Relaxed crystal structures

CS2O3F2 (P3121), relaxed in r2SCAN+D4:
{"group": "P3_121", "cell": {"a": 5.692, "c": 11.717}, "sites": [["C", "3a", 0.3627, 0, "1/3"], ["S", "6c", 0.1987, 0.6972, 0.7478], ["O", "3a", 0.7727, 0, "1/3"], ["O", "6c", 0.0845, 0.6396, 0.8633], ["F", "6c", 0.1451, 0.3053, 0.5965]]}

Sb2C4O5F12 (C2/c), relaxed in r2SCAN+D4:
{"group": "C2/c", "cell": {"a": 12.334, "b": 13.553, "c": 9.152, "beta": 122.99}, "sites": [["Sb", "8f", 0.0274, 0.1873, 0.4564], ["C", "8f", 0.1752, 0.0622, 0.3386], ["C", "8f", 0.2053, 0.4929, 0.0808], ["O", "4e", 0, 0.248, 0.25], ["O", "8f", 0.1346, 0.0977, 0.1912], ["O", "8f", 0.1336, 0.0751, 0.4357], ["F", "8f", 0.0504, 0.1078, 0.6386], ["F", "8f", 0.0731, 0.2772, 0.015], ["F", "8f", 0.1031, 0.4564, 0.4568], ["F", "8f", 0.184, 0.2534, 0.603], ["F", "8f", 0.182, 0.4634, 0.1988], ["F", "8f", 0.2247, 0.416, 0.0088]]}

C4S2F12 (P21/c), relaxed in r2SCAN+D4:
{"group": "P2_1/c", "cell": {"a": 6.407, "b": 5.51, "c": 14.358, "beta": 116.34}, "sites": [["C", "4e", 0.0685, 0.0561, 0.0439], ["C", "4e", 0.2949, 0.1874, 0.0649], ["S", "4e", 0.0038, 0.0582, 0.1559], ["F", "4e", 0.1149, 0.6623, 0.887], ["F", "4e", 0.1578, 0.7045, 0.6923], ["F", "4e", 0.2239, 0.1908, 0.2403], ["F", "4e", 0.2949, 0.0852, 0.5953], ["F", "4e", 0.3306, 0.1941, 0.9795], ["F", "4e", 0.4743, 0.0698, 0.1384]]}

C2Te2F6 (P21/c), relaxed in r2SCAN+D4:
{"group": "P2_1/c", "cell": {"a": 6.959, "b": 11.101, "c": 9.889, "beta": 101.47}, "sites": [["C", "4e", 0.0753, 0.2141, 0.0516], ["C", "4e", 0.3085, 0.5387, 0.2763], ["Te", "4e", 0.2414, 0.1436, 0.4673], ["Te", "4e", 0.4936, 0.0986, 0.7036], ["F", "4e", 0.0136, 0.7452, 0.8482], ["F", "4e", 0.0649, 0.6721, 0.5506], ["F", "4e", 0.1405, 0.0074, 0.7997], ["F", "4e", 0.1869, 0.1202, 0.1044], ["F", "4e", 0.2616, 0.6288, 0.1853], ["F", "4e", 0.405, 0.5869, 0.3951]]}

CF4 (C2/c), relaxed in r2SCAN+D4:
{"group": "C2/c", "cell": {"a": 8.331, "b": 4.212, "c": 8.323, "beta": 120.44}, "sites": [["C", "4e", 0, -0.0653, 0.25], ["F", "8f", 0.0355, 0.247, 0.8942], ["F", "8f", 0.1463, 0.116, 0.2938]]}

C2F6 (C2/m), relaxed in r2SCAN+D4:
{"group": "C2/m", "cell": {"a": 4.707, "b": 8.066, "c": 5.406, "beta": 110.01}, "sites": [["C", "4i", 0.0479, 0, 0.1519], ["F", "4i", 0.1974, 0, 0.7779], ["F", "8j", 0.2116, 0.1345, 0.2496]]}

C6F8 (P21/c), relaxed in r2SCAN+D4:
{"group": "P2_1/c", "cell": {"a": 7.958, "b": 7.082, "c": 12.467, "beta": 100.4}, "sites": [["C", "4e", 0.1299, 0.2195, 0.1144], ["C", "4e", 0.2024, 0.1721, 0.6969], ["C", "4e", 0.221, 0.5391, 0.2063], ["C", "4e", 0.2904, 0.2005, 0.8083], ["C", "4e", 0.3226, 0.5075, 0.3257], ["C", "4e", 0.3298, 0.1558, 0.3766], ["F", "4e", 0.0566, 0.2135, 0.5194], ["F", "4e", 0.0747, 0.638, 0.2024], ["F", "4e", 0.1234, 0.0356, 0.1167], ["F", "4e", 0.2531, 0.5902, 0.405], ["F", "4e", 0.2946, 0.5214, 0.8534], ["F", "4e", 0.31, 0.625, 0.1378], ["F", "4e", 0.4092, 0.1766, 0.4774], ["F", "4e", 0.4877, 0.563, 0.3398]]}

C12TeF10 (P21), relaxed in r2SCAN+D4:
{"group": "P2_1", "cell": {"a": 9.066, "b": 7.457, "c": 9.431, "beta": 106.72}, "sites": [["C", "2a", -0.0057, 0, 0.3018], ["C", "2a", 0.0372, 0.3406, 0.2075], ["C", "2a", 0.0537, 0.8163, 0.6988], ["C", "2a", 0.0767, 0.6445, 0.6527], ["C", "2a", 0.0858, 0.0279, 0.2087], ["C", "2a", 0.1089, 0.198, 0.1595], ["C", "2a", 0.3956, 0.4152, 0.1599], ["C", "2a", 0.407, 0.1473, 0.6392], ["C", "2a", 0.4127, 0.5926, 0.1231], ["C", "2a", 0.4232, 0.9709, 0.5993], ["C", "2a", 0.4808, 0.3569, 0.2993], ["C", "2a", 0.4887, 0.2081, 0.7786], ["Te", "2a", 0.2429, 0.2394, 0.0129], ["F", "2a", 0.027, 0.3357, 0.6527], ["F", "2a", 0.0539, 0.5082, 0.1635], ["F", "2a", 0.1209, 0.9563, 0.6546], ["F", "2a", 0.1677, 0.6182, 0.5669], ["F", "2a", 0.151, 0.8849, 0.1665], ["F", "2a", 0.3109, 0.2569, 0.5458], ["F", "2a", 0.335, 0.6579, 0.9909], ["F", "2a", 0.3436, 0.9107, 0.4666], ["F", "2a", 0.4724, 0.1869, 0.34], ["F", "2a", 0.4698, 0.3765, 0.8178]]}

C14S4F8 (P21/c), relaxed in r2SCAN+D4:
{"group": "P2_1/c", "cell": {"a": 12.381, "b": 3.917, "c": 14.813, "beta": 98.35}, "sites": [["C", "4e", 0.0186, 0.0101, 0.4597], ["C", "4e", 0.1863, 0.508, 0.1286], ["C", "4e", 0.2252, 0.012, 0.5447], ["C", "4e", 0.251, 0.6595, 0.2022], ["C", "4e", 0.3275, 0.6207, 0.0367], ["C", "4e", 0.3537, 0.7132, 0.6941], ["C", "4e", 0.3921, 0.7317, 0.6109], ["S", "4e", 0.0555, 0.1434, 0.6422], ["S", "4e", 0.1454, 0.1904, 0.4479], ["F", "4e", 0.2153, 0.6894, 0.2824], ["F", "4e", 0.3655, 0.6113, 0.9572], ["F", "4e", 0.4139, 0.5668, 0.7651], ["F", "4e", 0.4889, 0.6016, 0.602]]}

PtC8S4F12 (P21/c), relaxed in r2SCAN+D4:
{"group": "P2_1/c", "cell": {"a": 4.901, "b": 15.205, "c": 9.907, "beta": 101.15}, "sites": [["Pt", "2a", 0, 0, 0], ["C", "4e", 0.2997, 0.0729, 0.64], ["C", "4e", 0.3497, 0.6498, 0.6698], ["C", "4e", 0.4416, 0.7423, 0.7156], ["C", "4e", 0.4666, 0.5743, 0.7344], ["S", "4e", 0.0868, 0.6442, 0.531], ["S", "4e", 0.3462, 0.0265, 0.1791], ["F", "4e", 0.1026, 0.133, 0.6478], ["F", "4e", 0.175, -0.0058, 0.6267], ["F", "4e", 0.2508, 0.6981, 0.1615], ["F", "4e", 0.3198, 0.2354, 0.3229], ["F", "4e", 0.3948, 0.0884, 0.5242], ["F", "4e", 0.4818, 0.7496, 0.3532]]}
